Relaxed crystal structures

V2MnGa (Immm), relaxed in r2SCAN:
{"group": "Immm", "cell": {"a": 3.18, "b": 4.134, "c": 8.375}, "sites": [["V", "4i", 0, 0, 0.2425], ["Mn", "2b", 0, 0.5, 0.5], ["Ga", "2d", 0.5, 0, 0.5]]}

V2MnGa (Immm), no spin, relaxed in r2SCAN:
{"group": "Immm", "cell": {"a": 3.053, "b": 4.079, "c": 8.079}, "sites": [["V", "4i", 0, 0, 0.2313], ["Mn", "2b", 0, 0.5, 0.5], ["Ga", "2d", 0.5, 0, 0.5]]}

Mn2CoGa (Fm-3m), relaxed in r2SCAN:
{"group": "Fm-3m", "cell": {"a": 5.926}, "sites": [["Mn", "8c", 0.25, 0.25, 0.25], ["Co", "4a", 0, 0, 0], ["Ga", "4b", 0.5, 0.5, 0.5]]}
